Relaxed surfaces of Zr5N2 (C2/c)

Miller indices refer to the conventional cell with roughly a = 14.5 Å, b = 5.6 Å, c = 6.3 Å, beta = 104.3°. A slab's termination, or an adsorbate's site, needn't be the most stable one. Unless it was free, the lattice is the bulk crystal's, which may come from another functional.

A (112) slab (16 N and 40 Zr atoms), relaxed in RPBE:
56
Lattice="7.8107 0 0 -2.5278 12.5358 0 0 0 25.1073" pbc="T T F"
N 1.51 4.949 8.318
N 1.532 0.786 8.611
N 5.246 5.867 8.621
Zr 3.062 6.208 8.581
Zr 7.118 1.144 8.684
Zr 0.845 8.743 8.696
Zr 4.999 3.63 8.797
Zr -1.191 11.155 8.753
Zr 1.835 2.978 8.913
Zr -0.374 5.551 9.028
Zr 5.624 8.082 9.02
Zr 3.824 0.624 9.069
Zr 3.456 10.582 9.102
N 5.483 1.864 10.039
N -0.697 9.436 10.081
Zr 1.348 0.752 11.076
Zr 7.052 3.159 11.137
Zr 5.11 5.787 11.082
Zr 2.991 8.198 11.128
Zr 0.979 10.698 11.064
N -0.369 5.386 11.236
N 3.281 10.456 11.302
Zr 6.072 0.189 11.437
Zr -0.181 7.654 11.382
Zr 1.906 5.196 11.488
Zr 5.531 10.111 11.544
Zr 3.935 2.552 11.592
N 3.507 6.429 12.52
N -0.164 1.46 12.587
Zr -0.592 5.337 13.515
Zr 1.437 2.693 13.619
Zr 3.095 10.314 13.563
Zr 3.524 0.235 13.725
Zr 5.082 7.7 13.67
N 5.345 9.969 13.805
N 3.712 2.503 13.872
Zr 6.044 2.102 14.025
Zr 4.102 4.73 13.97
Zr 1.995 7.137 14.032
Zr -0.164 9.727 14.044
Zr -2.176 12.227 13.98
N 1.512 10.989 15.027
N 5.67 6.025 15.068
Zr -0.481 7.266 16.038
Zr 5.17 9.843 16.005
Zr 3.717 2.338 16.079
Zr 3.002 12.343 16.088
Zr 1.508 4.911 16.194
Zr 6.154 4.259 16.31
Zr 4.036 6.745 16.423
Zr 2.006 9.27 16.355
Zr -0.03 11.682 16.411
Zr 0.281 1.681 16.527
N 5.907 2.023 16.486
N 1.811 7.103 16.496
N 1.833 2.94 16.789

A (112) slab with CO added as an adsorbate (1 C, 16 N, 1 O and 40 Zr atoms), relaxed in RPBE with the first 29 atoms held:
58
Lattice="7.8107 0 0 -2.5278 12.5358 0 0 0 25.1073" pbc="T T F"
N 1.51 4.949 7.068
Zr 3.062 6.208 7.331
N 1.532 0.786 7.361
Zr 7.118 1.144 7.434
N 5.246 5.867 7.371
Zr 0.845 8.743 7.446
Zr 4.999 3.63 7.547
Zr -1.191 11.155 7.503
Zr 1.835 2.978 7.663
Zr 3.824 0.624 7.819
Zr -0.374 5.551 7.778
Zr 5.624 8.082 7.77
Zr 3.456 10.582 7.852
N 5.483 1.864 8.789
N -0.697 9.436 8.831
Zr 1.348 0.752 9.826
Zr 5.11 5.787 9.832
Zr 0.979 10.698 9.814
Zr 7.052 3.159 9.887
Zr 2.991 8.198 9.878
N -0.369 5.386 9.986
Zr -0.181 7.654 10.132
N 3.281 10.456 10.052
Zr 6.072 0.189 10.187
Zr 1.906 5.196 10.238
Zr 3.935 2.552 10.342
Zr 5.531 10.111 10.294
N -0.164 1.46 11.337
N 3.507 6.429 11.27
Zr 1.452 2.683 12.342
Zr -0.589 5.322 12.271
Zr 3.087 10.319 12.305
Zr 5.076 7.706 12.419
Zr 3.526 0.236 12.474
N 3.712 2.505 12.631
N 5.339 9.98 12.569
Zr 4.086 4.738 12.713
Zr 6.033 2.117 12.777
Zr 1.989 7.146 12.782
Zr -0.165 9.737 12.796
Zr -2.193 12.229 12.816
N 5.658 6.044 13.799
N 1.508 11.021 13.811
Zr 3.681 2.364 14.848
Zr -0.473 7.251 14.773
Zr 5.17 9.837 14.822
Zr 3.084 12.364 14.854
Zr 1.512 4.918 14.951
Zr 6.102 4.319 15.073
Zr 1.998 9.273 15.073
N 5.881 2.104 15.228
Zr 4.018 6.75 15.172
N 1.801 7.114 15.236
Zr -0.104 11.731 15.168
Zr 0.23 1.789 15.316
C -2.433 12.118 15.373
N 1.87 3.009 15.666
O -1.81 11.134 16.295

A (510) slab (16 N and 40 Zr atoms), relaxed in RPBE with the first 26 atoms held:
56
Lattice="6.2791 0 0 -1.7969 15.6186 0 0 0 25.1121" pbc="T T F"
Zr 1.116 1.844 11.089
Zr 3.908 11.125 11.066
Zr 4.562 14.241 11.097
Zr 2.152 4.904 11.164
Zr 2.805 8.057 11.176
N 4.046 6.148 11.283
N -0.472 12.349 11.307
Zr 0.769 10.44 11.414
Zr 1.422 13.593 11.426
Zr 4.255 1.034 11.501
Zr 5.291 4.256 11.493
Zr -0.334 7.372 11.524
N 2.668 9.912 12.545
N 0.906 3.618 12.567
Zr 3.908 6.158 13.588
Zr 4.562 9.275 13.619
Zr -0.681 12.497 13.611
Zr 2.805 3.091 13.699
Zr 0.355 15.556 13.686
N 4.046 1.181 13.805
N -0.472 7.383 13.829
Zr 0.769 5.473 13.936
Zr 1.422 8.626 13.948
Zr 5.945 2.406 14.046
Zr 2.458 11.686 14.023
Zr 3.494 14.908 14.015
N 4.727 4.304 8.4
N 1.353 1.67 8.611
Zr 0.339 3.602 8.585
Zr 5.706 0.529 8.747
Zr 2.156 9.855 8.673
N 4.022 11.099 8.654
Zr 1.089 6.851 8.787
Zr 2.877 13.018 8.775
Zr 3.344 2.84 8.962
Zr 4.172 6.174 9.04
Zr -0.979 9.282 8.982
Zr 0.762 15.489 9.036
Zr -0.354 12.296 9.071
N 2.663 14.869 10.044
N 0.905 8.628 10.064
N 2.669 4.903 15.048
N -0.886 14.28 15.068
Zr 3.927 1.234 16.041
Zr 4.553 4.248 16.13
Zr -0.598 7.356 16.072
Zr 1.015 13.66 16.076
Zr 0.23 10.69 16.151
Zr 0.697 0.512 16.337
Zr 2.484 6.68 16.325
Zr 1.418 3.675 16.439
Zr 4.147 13.001 16.365
N 5.831 2.431 16.458
Zr 3.235 9.928 16.527
N 2.221 11.86 16.501
N 5.126 9.227 16.712

A (510) slab (16 N and 40 Zr atoms), relaxed in RPBE with the first 29 atoms held:
56
Lattice="6.2791 0 0 -1.7969 15.6186 0 0 0 25.1121" pbc="T T F"
N 4.727 4.304 7.15
Zr 0.339 3.602 7.335
N 1.353 1.67 7.361
Zr 2.156 9.855 7.423
N 4.022 11.099 7.404
Zr 5.706 0.529 7.497
Zr 1.089 6.851 7.537
Zr 2.877 13.018 7.525
Zr 3.344 2.84 7.712
Zr -0.979 9.282 7.732
Zr 4.172 6.174 7.79
Zr -0.354 12.296 7.821
Zr 0.762 15.489 7.786
N 0.905 8.628 8.814
N 2.663 14.869 8.794
Zr 1.116 1.844 9.839
Zr 3.908 11.125 9.816
Zr 4.562 14.241 9.847
Zr 2.152 4.904 9.914
Zr 2.805 8.057 9.926
N 4.046 6.148 10.033
N -0.472 12.349 10.057
Zr 5.291 4.256 10.243
Zr 0.769 10.44 10.164
Zr 1.422 13.593 10.176
Zr 4.255 1.034 10.251
Zr -0.334 7.372 10.274
N 0.906 3.618 11.317
N 2.668 9.912 11.295
Zr 3.903 6.126 12.322
Zr -0.689 12.518 12.332
Zr 2.818 3.097 12.417
N 4.005 1.18 12.544
Zr 4.534 9.272 12.51
Zr 0.289 15.604 12.45
N -0.475 7.388 12.598
Zr 5.944 2.387 12.749
Zr 0.76 5.458 12.672
Zr 1.49 8.583 12.754
Zr 2.42 11.658 12.765
Zr 3.4 14.878 12.804
N 2.664 4.885 13.786
N -0.936 14.278 13.811
Zr 3.889 1.247 14.779
Zr -0.612 7.289 14.798
Zr 0.987 13.668 14.802
Zr 4.548 4.227 14.871
Zr 0.181 10.748 14.858
N 5.033 9.225 15.022
Zr 0.638 0.486 15.104
Zr 2.472 6.638 15.076
Zr 4.116 12.974 15.113
N 5.81 2.412 15.186
Zr 1.415 3.639 15.165
Zr 3.147 9.921 15.282
N 2.172 11.866 15.26

A (510) slab with CO added as an adsorbate (1 C, 16 N, 1 O and 40 Zr atoms), relaxed in RPBE with the first 29 atoms held:
58
Lattice="6.2791 0 0 -1.7969 15.6186 0 0 0 25.1121" pbc="T T F"
N 4.727 4.304 7.15
Zr 0.339 3.602 7.335
N 1.353 1.67 7.361
Zr 2.156 9.855 7.423
N 4.022 11.099 7.404
Zr 5.706 0.529 7.497
Zr 1.089 6.851 7.537
Zr 2.877 13.018 7.525
Zr 3.344 2.84 7.712
Zr -0.979 9.282 7.732
Zr 4.172 6.174 7.79
Zr -0.354 12.296 7.821
Zr 0.762 15.489 7.786
N 0.905 8.628 8.814
N 2.663 14.869 8.794
Zr 1.116 1.844 9.839
Zr 3.908 11.125 9.816
Zr 4.562 14.241 9.847
Zr 2.152 4.904 9.914
Zr 2.805 8.057 9.926
N 4.046 6.148 10.033
N -0.472 12.349 10.057
Zr 5.291 4.256 10.243
Zr 0.769 10.44 10.164
Zr 1.422 13.593 10.176
Zr 4.255 1.034 10.251
Zr -0.334 7.372 10.274
N 0.906 3.618 11.317
N 2.668 9.912 11.295
Zr 3.885 6.139 12.337
Zr -0.685 12.513 12.317
Zr 2.834 3.085 12.391
Zr 0.284 15.603 12.448
N 4.018 1.156 12.542
Zr 4.547 9.3 12.477
N -0.483 7.404 12.608
Zr 5.958 2.334 12.714
Zr 0.72 5.422 12.735
Zr 1.504 8.557 12.765
Zr 2.409 11.645 12.754
Zr 3.397 14.835 12.778
N 2.733 4.807 13.811
N -0.937 14.245 13.787
Zr 3.922 1.167 14.767
Zr -0.658 7.368 14.839
Zr 0.178 10.786 14.847
Zr 0.986 13.656 14.787
Zr 4.684 4.23 14.876
N 5.001 9.31 14.997
Zr 0.637 0.401 15.101
N 5.833 2.313 15.124
Zr 4.102 12.951 15.101
Zr 1.434 3.51 15.165
Zr 2.361 6.465 15.213
Zr 3.099 9.886 15.24
N 2.171 11.853 15.265
C 0.441 5.334 15.719
O 0.526 6.567 16.414

A (510) slab with CO added as an adsorbate (1 C, 16 N, 1 O and 40 Zr atoms), relaxed in RPBE with the first 29 atoms held:
58
Lattice="6.2791 0 0 -1.7969 15.6186 0 0 0 25.1121" pbc="T T F"
N 4.727 4.304 7.15
Zr 0.339 3.602 7.335
N 1.353 1.67 7.361
Zr 2.156 9.855 7.423
N 4.022 11.099 7.404
Zr 5.706 0.529 7.497
Zr 1.089 6.851 7.537
Zr 2.877 13.018 7.525
Zr 3.344 2.84 7.712
Zr -0.979 9.282 7.732
Zr 4.172 6.174 7.79
Zr -0.354 12.296 7.821
Zr 0.762 15.489 7.786
N 0.905 8.628 8.814
N 2.663 14.869 8.794
Zr 1.116 1.844 9.839
Zr 3.908 11.125 9.816
Zr 4.562 14.241 9.847
Zr 2.152 4.904 9.914
Zr 2.805 8.057 9.926
N 4.046 6.148 10.033
N -0.472 12.349 10.057
Zr 5.291 4.256 10.243
Zr 0.769 10.44 10.164
Zr 1.422 13.593 10.176
Zr 4.255 1.034 10.251
Zr -0.334 7.372 10.274
N 0.906 3.618 11.317
N 2.668 9.912 11.295
Zr 3.909 6.117 12.331
Zr -0.69 12.517 12.337
Zr 2.794 3.083 12.427
Zr 0.293 15.6 12.427
N 4.002 1.173 12.542
Zr 4.541 9.257 12.511
Zr 0.758 5.468 12.621
N -0.475 7.389 12.625
Zr 5.913 2.399 12.739
Zr 1.486 8.607 12.743
Zr 2.433 11.672 12.755
Zr 3.414 14.879 12.789
N 2.668 4.865 13.814
N -0.929 14.297 13.805
Zr 3.881 1.218 14.771
Zr 0.983 13.686 14.801
Zr 4.492 4.226 14.948
Zr -0.599 7.24 14.854
N 5.104 9.223 14.948
Zr 0.217 10.78 14.874
Zr 0.66 0.535 15.072
N 5.775 2.379 15.148
Zr 2.443 6.719 15.071
Zr 4.123 13.014 15.129
Zr 1.284 3.81 15.232
Zr 3.244 9.987 15.265
N 2.191 11.895 15.258
C 0.843 5.849 16.085
O -0.329 5.227 16.361

A (11-1) slab (12 N and 30 Zr atoms), relaxed in RPBE:
42
Lattice="7.8107 0 0 3.4307 7.6606 0 0 0 26.8767" pbc="T T F"
Zr 7.958 3.517 7.718
Zr 5.398 1.535 7.954
Zr 2.316 1.13 8.533
Zr 3.244 6.832 8.711
N 5.45 6.56 8.81
N 3.863 2.744 8.885
Zr 7.743 6.443 9.236
Zr 5.407 4.356 9.306
N 5.951 0.329 9.664
N 7.671 4.186 9.711
Zr 2.218 3.992 9.883
Zr 7.51 1.946 10.207
Zr 4.412 1.61 10.849
Zr 5.284 6.996 11.116
Zr 9.918 6.921 11.636
Zr 7.381 4.655 11.92
Zr 4.29 4.337 12.584
Zr 1.797 2.315 12.759
N 4.074 2.106 13.021
N 5.817 5.952 13.05
Zr 6.351 1.95 13.392
Zr 7.418 7.532 13.484
N 7.953 3.531 13.827
N 9.695 7.376 13.856
Zr 4.161 7.167 14.118
Zr 9.48 5.145 14.293
Zr 6.388 4.827 14.956
Zr 3.852 2.562 15.241
Zr 8.485 2.486 15.76
Zr 5.926 0.211 16.028
Zr 6.259 7.536 16.67
Zr 3.74 5.49 16.994
N 4.388 1.493 17.213
N 6.098 5.296 17.166
Zr 6.026 3.039 17.641
Zr 8.362 5.126 17.57
N 9.906 6.738 17.992
N 8.32 2.922 18.067
Zr 2.714 2.65 18.165
Zr 8.022 0.692 18.344
Zr 4.94 0.286 18.923
Zr 5.811 5.965 19.159

A (11-1) slab with CO added as an adsorbate (1 C, 12 N, 1 O and 30 Zr atoms), relaxed in RPBE with the first 22 atoms held:
44
Lattice="7.8107 0 0 3.4307 7.6606 0 0 0 26.8767" pbc="T T F"
Zr 7.958 3.517 6.468
Zr 5.398 1.535 6.704
Zr 2.316 1.13 7.283
Zr 3.244 6.832 7.461
N 3.863 2.744 7.635
N 5.45 6.56 7.56
Zr 7.743 6.443 7.986
Zr 5.407 4.356 8.056
N 5.951 0.329 8.414
N 7.671 4.186 8.461
Zr 2.218 3.992 8.633
Zr 7.51 1.946 8.957
Zr 4.412 1.61 9.599
Zr 5.284 6.996 9.866
Zr 9.918 6.921 10.386
Zr 7.381 4.655 10.67
Zr 4.29 4.337 11.334
Zr 1.797 2.315 11.509
N 4.074 2.106 11.771
N 5.817 5.952 11.8
Zr 6.351 1.95 12.142
Zr 7.418 7.532 12.234
N 7.955 3.531 12.569
N 9.697 7.379 12.6
Zr 4.166 7.175 12.872
Zr 9.491 5.146 13.04
Zr 6.405 4.833 13.694
Zr 3.846 2.534 14.001
Zr 8.505 2.496 14.491
Zr 5.933 0.171 14.778
Zr 6.252 7.515 15.465
Zr 3.769 5.493 15.713
N 4.41 1.476 15.948
N 6.138 5.271 15.943
Zr 6.026 3.026 16.332
Zr 8.392 5.122 16.308
N 9.966 6.731 16.738
N 8.345 2.913 16.771
Zr 2.725 2.632 16.979
Zr 8.1 0.683 17.172
Zr 4.914 0.26 17.668
C 2.572 0.557 17.935
Zr 5.805 5.95 17.977
O 1.503 0.056 18.835

A (22-1) slab with Zr15 beyond the crystal's formula (14 N and 50 Zr atoms), relaxed in r2SCAN:
64
Lattice="7.7598 0 0 -2.9521 12.7804 0 0 0 25.4854" pbc="T T F"
Zr 5.278 1.205 7.731
Zr 3.187 3.7 7.681
Zr 1.029 6.339 7.731
Zr -1.095 8.79 7.69
Zr 4.44 11.459 7.68
Zr 2.205 0.773 8.116
Zr 0.105 3.323 8.106
Zr 5.674 5.92 8.109
Zr 1.432 10.966 8.162
Zr 3.616 8.539 8.263
N 3.756 2.059 9.066
N 2.926 12.334 9.054
Zr 7.415 0.917 9.986
Zr 5.332 3.424 10.005
Zr -1.124 10.851 9.968
Zr 3.146 5.953 10.088
Zr 1.003 8.435 10.117
N -0.144 3.177 10.282
N 5.478 5.659 10.256
Zr 4.335 0.4 10.499
Zr 2.126 2.882 10.451
Zr -0.014 5.411 10.578
Zr 5.695 7.888 10.59
Zr 3.495 10.726 10.553
N 1.564 6.757 11.525
N -0.574 9.31 11.542
Zr 3.088 8.161 12.439
Zr 1.018 10.648 12.435
Zr -0.459 2.881 12.516
Zr 5.244 5.379 12.486
Zr 1.745 0.381 12.565
N 4.036 0.124 12.707
N 3.29 10.392 12.779
Zr -2.178 10.135 12.921
Zr 4.238 2.355 13.047
Zr 2.082 5.137 13
Zr 0.026 7.635 12.969
Zr 3.356 12.648 13.05
N 0.14 1.206 13.943
N 5.763 3.759 13.961
Zr 1.631 2.628 14.895
Zr -0.419 5.105 14.907
Zr 0.879 12.57 14.933
Zr 5.2 7.634 15.035
Zr 2.991 10.116 14.986
N 1.849 4.857 15.23
N -0.29 7.339 15.203
Zr 6.323 2.081 15.368
Zr 4.181 4.563 15.398
Zr 1.994 7.092 15.48
Zr -0.089 9.599 15.499
Zr -2.261 12.446 15.518
N 3.571 8.457 16.419
N 1.448 10.963 16.431
Zr 3.71 1.977 17.222
Zr 2.942 12.33 17.323
Zr 1.652 4.596 17.377
Zr -0.539 7.193 17.38
Zr 5.121 9.743 17.369
Zr 0.662 1.726 17.796
Zr 6.297 4.177 17.754
Zr 4.139 6.816 17.805
Zr 2.049 9.311 17.754
Zr -0.066 11.838 17.805

A (22-1) slab with Zr10 beyond the crystal's formula (16 N and 50 Zr atoms), relaxed in r2SCAN:
66
Lattice="7.7598 0 0 -2.9521 12.7804 0 0 0 25.4854" pbc="T T F"
Zr 5.277 1.182 7.725
Zr 3.196 3.688 7.671
Zr 1.055 6.438 7.722
Zr -0.958 8.803 7.68
Zr 4.452 11.435 7.696
N 1.252 8.618 7.758
Zr 2.205 0.765 8.105
Zr 0.139 3.262 8.095
Zr 5.677 5.951 8.094
Zr 3.451 8.545 8.235
Zr 1.461 10.85 8.162
N 2.918 12.32 9.045
N 3.77 2.046 9.054
Zr 7.425 0.904 9.976
Zr 5.354 3.425 9.977
Zr -1.12 10.876 9.977
Zr 3.161 5.949 10.098
N 5.484 5.666 10.23
Zr 1.003 8.442 10.15
N -0.13 3.174 10.268
Zr 2.14 2.876 10.436
Zr 4.341 0.389 10.49
Zr -0.011 5.414 10.562
Zr 5.693 7.905 10.567
Zr 3.487 10.718 10.554
N 1.556 6.756 11.538
N -0.575 9.304 11.549
Zr 1.016 10.652 12.445
Zr -0.442 2.884 12.498
Zr 5.258 5.381 12.475
Zr 3.091 8.151 12.455
Zr 1.754 0.387 12.569
N 4.042 0.129 12.7
N 3.285 10.387 12.785
Zr -2.187 10.129 12.917
Zr 4.236 2.365 13.03
Zr 2.068 5.135 13.01
Zr 0.008 7.632 12.988
Zr 3.358 12.645 13.041
N 0.141 1.212 13.936
N 5.77 3.76 13.948
Zr 1.634 2.611 14.918
Zr -0.422 5.102 14.924
Zr 0.887 12.578 14.932
Zr 5.186 7.64 15.05
Zr 2.985 10.127 14.995
N -0.304 7.342 15.217
Zr 6.323 2.074 15.335
N 1.842 4.85 15.256
Zr 4.166 4.567 15.388
Zr 1.972 7.091 15.509
Zr -0.098 9.612 15.509
Zr -2.265 12.421 15.508
N 3.556 8.47 16.432
N 1.456 10.977 16.441
Zr 3.875 1.971 17.25
Zr 2.914 12.447 17.323
Zr 1.649 4.565 17.391
Zr -0.572 7.254 17.39
Zr 5.121 9.751 17.381
N 6.074 1.898 17.728
Zr 0.525 1.713 17.806
Zr 6.271 4.078 17.763
Zr 4.13 6.828 17.815
Zr 2.049 9.334 17.761
Zr -0.078 11.862 17.789

A (22-1) slab with Zr20 beyond the crystal's formula (12 N and 50 Zr atoms), relaxed in r2SCAN:
62
Lattice="7.7598 0 0 -2.9521 12.7804 0 0 0 25.4854" pbc="T T F"
Zr 5.338 1.142 7.678
Zr 3.086 3.776 7.702
Zr 1.03 6.319 7.748
Zr -1.101 8.788 7.684
Zr 4.476 11.523 7.691
Zr 0.139 3.253 8.099
Zr 5.647 5.959 8.103
Zr 1.442 10.988 8.138
Zr 2.245 0.826 8.191
Zr 3.641 8.523 8.245
N 2.957 12.301 9.066
Zr 7.383 0.921 10.016
Zr 5.335 3.418 9.959
Zr -1.133 10.851 9.964
Zr 3.163 5.946 10.117
Zr 1.007 8.428 10.113
N 5.474 5.652 10.245
N -0.157 3.167 10.281
Zr 4.367 0.323 10.517
Zr 2.103 2.944 10.546
Zr 3.498 10.701 10.547
Zr -0.012 5.406 10.562
Zr 5.691 7.889 10.598
N 1.56 6.762 11.535
N -0.57 9.315 11.546
Zr 1.016 10.662 12.434
Zr -0.45 2.891 12.522
Zr 5.257 5.364 12.477
Zr 3.079 8.16 12.486
Zr 1.748 0.396 12.56
N 4.038 0.137 12.716
N 3.289 10.379 12.769
Zr -2.181 10.12 12.926
Zr 4.247 2.356 12.999
Zr 2.069 5.152 13.008
Zr 0.017 7.625 12.963
Zr 3.358 12.634 13.051
N 0.136 1.201 13.94
N 5.766 3.754 13.95
Zr 1.635 2.627 14.888
Zr -0.422 5.11 14.924
Zr 5.223 7.572 14.939
Zr 0.876 12.596 14.938
Zr 2.959 10.193 14.969
N 1.852 4.864 15.24
N -0.276 7.349 15.204
Zr 6.319 2.088 15.372
Zr 4.163 4.57 15.369
Zr 1.991 7.098 15.527
Zr -0.056 9.595 15.469
Zr -2.252 12.446 15.521
N 1.417 10.996 16.42
Zr 3.685 1.993 17.241
Zr 5.081 9.69 17.294
Zr 2.932 12.309 17.347
Zr 1.68 4.557 17.382
Zr -0.572 7.263 17.386
Zr 6.296 4.197 17.737
Zr 0.668 1.728 17.802
Zr 4.24 6.74 17.784
Zr 1.988 9.374 17.807
Zr -0.102 11.773 17.795

A (22-1) slab with Zr5 beyond the crystal's formula (18 N and 50 Zr atoms), relaxed in r2SCAN:
68
Lattice="7.7598 0 0 -2.9521 12.7804 0 0 0 25.4854" pbc="T T F"
Zr -0.955 9.005 7.618
Zr 5.272 1.204 7.732
Zr 3.145 3.709 7.713
Zr 0.981 6.463 7.711
N -0.965 11.142 7.735
Zr 4.566 11.45 7.738
N 1.168 8.675 7.768
Zr 2.262 0.601 8.112
Zr 0.081 3.31 8.093
Zr 5.685 5.889 8.097
Zr 3.396 8.544 8.213
Zr 1.349 10.939 8.194
N 3.75 2.046 9.044
N 2.916 12.323 9.012
Zr 7.411 0.901 9.971
Zr 5.337 3.428 9.989
Zr 3.164 5.956 10.075
Zr 0.975 8.44 10.138
Zr -1.112 10.909 10.067
N 5.477 5.667 10.246
N -0.135 3.165 10.26
Zr 2.126 2.863 10.43
Zr 4.353 0.408 10.506
Zr 5.681 7.908 10.527
Zr 3.484 10.71 10.535
Zr -0.019 5.414 10.565
N 1.55 6.755 11.527
N -0.586 9.3 11.555
Zr 3.085 8.148 12.434
Zr -0.437 2.882 12.504
Zr 5.252 5.394 12.488
Zr 1.012 10.65 12.459
Zr 1.779 0.407 12.56
N 4.054 0.129 12.718
N 3.272 10.387 12.768
Zr -2.213 10.109 12.925
Zr 2.074 5.122 12.998
Zr 0.003 7.634 12.982
Zr 3.362 12.646 13.027
Zr 4.241 2.368 13.052
N 0.153 1.216 13.93
N 5.776 3.761 13.958
Zr -0.415 5.102 14.92
Zr 1.645 2.608 14.958
Zr 2.973 10.108 14.98
Zr 0.89 12.586 14.95
Zr 5.2 7.653 15.055
N 1.849 4.849 15.239
N -0.299 7.351 15.226
Zr 6.352 2.076 15.348
Zr 4.163 4.56 15.411
Zr -2.274 12.387 15.419
Zr 1.99 7.088 15.496
Zr -0.084 9.615 15.514
N 3.577 8.47 16.441
N 1.458 10.973 16.474
Zr 3.93 1.972 17.273
Zr 3.025 12.357 17.291
Zr 1.641 4.627 17.389
Zr -0.515 7.206 17.393
Zr 5.065 9.915 17.374
N 6.159 1.841 17.717
Zr -0.192 11.846 17.747
Zr 6.346 4.053 17.774
Zr 4.182 6.807 17.773
Zr 2.054 9.312 17.753
N -2.421 12.155 17.75
Zr 0.522 1.511 17.867

A (22-1) slab with Zr15 beyond the crystal's formula (14 N and 50 Zr atoms), relaxed in r2SCAN:
64
Lattice="7.7598 0 0 -2.9521 12.7804 0 0 0 25.4854" pbc="T T F"
Zr 4.654 11.387 7.635
Zr 5.245 1.258 7.715
Zr 3.16 3.697 7.703
Zr 1.012 6.326 7.706
Zr -1.088 8.974 7.681
N -0.919 11.184 7.723
Zr 2.292 0.623 8.126
Zr 0.046 3.37 8.096
Zr 5.712 5.899 8.113
Zr 3.578 8.557 8.219
Zr 1.296 11.059 8.211
N 3.709 2.094 9.079
Zr 7.376 0.882 9.932
Zr 5.317 3.426 10.013
Zr 3.157 5.96 10.065
Zr 0.966 8.435 10.105
Zr -1.094 10.905 10.076
N -0.167 3.155 10.261
N 5.475 5.672 10.266
Zr 2.098 2.876 10.449
Zr 3.514 10.646 10.514
Zr 4.27 0.475 10.553
Zr -0.017 5.416 10.586
Zr 5.685 7.907 10.57
N 1.561 6.756 11.513
N -0.576 9.313 11.571
Zr 3.089 8.147 12.42
Zr -0.459 2.873 12.504
Zr 5.241 5.392 12.497
Zr 1.012 10.661 12.477
Zr 1.782 0.415 12.562
N 3.265 10.4 12.726
N 4.061 0.116 12.76
Zr -2.215 10.101 12.924
Zr 2.085 5.124 12.989
Zr 0.025 7.643 12.981
Zr 3.362 12.636 13.009
Zr 4.238 2.369 13.065
N 0.143 1.203 13.914
N 5.766 3.76 13.972
Zr 1.642 2.609 14.916
Zr -0.416 5.1 14.899
Zr 3.056 10.041 14.933
Zr 5.229 7.64 15.036
Zr 0.86 12.65 14.972
N 1.851 4.844 15.219
N -0.267 7.361 15.224
Zr 6.36 2.081 15.38
Zr 4.169 4.556 15.42
Zr -2.292 12.391 15.409
Zr 2.01 7.09 15.472
Zr -0.05 9.634 15.553
N 3.618 8.422 16.406
Zr 3.749 1.959 17.266
Zr 3.078 12.237 17.275
Zr 1.614 4.617 17.373
Zr -0.48 7.146 17.389
Zr 5.034 9.893 17.359
Zr 0.655 1.542 17.804
Zr 6.314 4.19 17.78
Zr 4.167 6.819 17.782
Zr 2.082 9.257 17.771
N -2.467 12.112 17.762
Zr -0.279 11.909 17.85

A (22-1) slab with Zr10 beyond the crystal's formula (16 N and 50 Zr atoms), relaxed in r2SCAN:
66
Lattice="7.7598 0 0 -2.9521 12.7804 0 0 0 25.4854" pbc="T T F"
Zr -0.965 9.001 7.631
Zr 5.292 1.163 7.703
Zr 3.046 3.793 7.743
Zr 0.977 6.452 7.726
N -0.947 11.156 7.737
Zr 4.561 11.472 7.726
N 1.166 8.665 7.768
Zr 2.231 0.576 8.113
Zr 0.135 3.231 8.077
Zr 5.674 5.932 8.087
Zr 3.395 8.53 8.2
Zr 1.347 10.933 8.18
N 2.926 12.288 9.01
Zr 5.344 3.436 9.944
Zr 7.368 0.911 9.982
Zr 3.172 5.942 10.107
Zr 0.979 8.436 10.142
Zr -1.124 10.901 10.074
N 5.475 5.669 10.232
N -0.144 3.154 10.253
Zr 4.372 0.342 10.525
Zr 2.109 2.92 10.517
Zr 5.671 7.905 10.544
Zr 3.48 10.693 10.534
Zr -0.009 5.409 10.552
N 1.542 6.762 11.545
N -0.585 9.302 11.563
Zr 1.784 0.416 12.549
Zr -0.429 2.891 12.506
Zr 5.268 5.387 12.486
Zr 3.077 8.146 12.484
Zr 1.008 10.662 12.464
N 4.055 0.14 12.724
N 3.271 10.376 12.761
Zr -2.218 10.1 12.936
Zr 4.25 2.37 13.001
Zr 2.058 5.129 12.999
Zr -0.005 7.625 12.98
Zr 3.366 12.635 13.022
N 0.151 1.214 13.922
N 5.785 3.754 13.94
Zr 1.655 2.611 14.941
Zr -0.425 5.107 14.933
Zr 5.217 7.596 14.968
Zr 2.954 10.174 14.961
Zr 0.895 12.603 14.951
N -0.289 7.362 15.232
Zr 6.347 2.08 15.343
N 1.851 4.847 15.253
Zr 4.154 4.574 15.378
Zr -2.262 12.396 15.411
Zr 1.982 7.08 15.541
Zr -0.042 9.605 15.504
N 1.448 11.008 16.475
Zr 3.931 1.986 17.286
Zr 3.027 12.364 17.306
Zr 1.652 4.584 17.399
Zr -0.568 7.285 17.409
Zr 5.095 9.94 17.373
N 6.16 1.851 17.717
Zr 4.28 6.723 17.742
N -2.439 12.141 17.748
Zr 6.349 4.064 17.759
Zr 2.034 9.353 17.782
Zr -0.186 11.824 17.759
Zr 0.531 1.515 17.854
